Relaxed point defects in Pd2Al (I4/mmm)

Each is one defect in a periodic cell, named by the atoms that it adds and removes. Nearby atoms may have rearranged, and its site needn't be the most stable one. Unless it was free, the lattice is the bulk crystal's, which may come from another functional.

One Pd vacancy (Al17Pd33), relaxed in r2SCAN:
50
Lattice="-7.329 4.3974 -5.0062 -4.3974 -7.329 -5.0062 -4.3974 -7.329 5.0062" pbc="T T T"
Pd -10.263 -4.393 -8.46
Pd -10.265 -1.468 -8.46
Pd -11.726 -5.886 -6.522
Pd -8.766 -5.866 -6.521
Pd -8.772 -2.931 -6.522
Pd -8.792 0.029 -6.521
Al -10.279 -4.378 -5.103
Al -10.28 -1.484 -5.103
Al -13.204 -7.342 -4.996
Al -10.258 -7.33 -5.019
Al -7.316 -7.326 -4.981
Al -4.397 -7.329 -4.972
Al -7.316 -4.409 -4.996
Al -7.328 -1.463 -5.019
Al -7.332 1.479 -4.981
Pd -11.721 -8.793 -3.503
Pd -8.8 -8.797 -3.503
Pd -5.859 -8.792 -3.454
Pd -8.811 -5.852 -3.514
Pd -5.861 -5.868 -3.454
Pd -11.727 -5.837 -3.542
Pd -8.821 -2.932 -3.542
Pd -5.865 -2.927 -3.503
Pd -8.806 -0.016 -3.514
Pd -5.861 -0.005 -3.503
Pd -10.238 -10.278 -1.508
Pd -7.332 -10.289 -1.515
Pd -10.283 -7.311 -1.508
Pd -7.352 -7.33 -1.515
Pd -10.277 -4.387 -1.508
Pd -7.358 -4.394 -1.515
Pd -4.398 -4.374 -1.515
Pd -10.271 -1.482 -1.508
Pd -7.347 -1.488 -1.508
Pd -4.38 -1.443 -1.508
Al -5.844 -8.776 -0.097
Al -5.845 -5.882 -0.097
Al -8.792 -11.739 0.025
Al -8.796 -8.797 -0.012
Al -8.808 -5.851 0.01
Al -8.808 -2.935 0.025
Al -5.866 -2.93 -0.012
Al -2.92 -2.918 0.01
Pd -4.397 -7.329 1.422
Pd -7.318 -10.244 1.493
Pd -7.303 -7.329 1.465
Pd -7.313 -4.408 1.493
Pd -4.397 -4.423 1.465
Pd -5.852 -8.778 3.498
Pd -5.847 -5.874 3.498
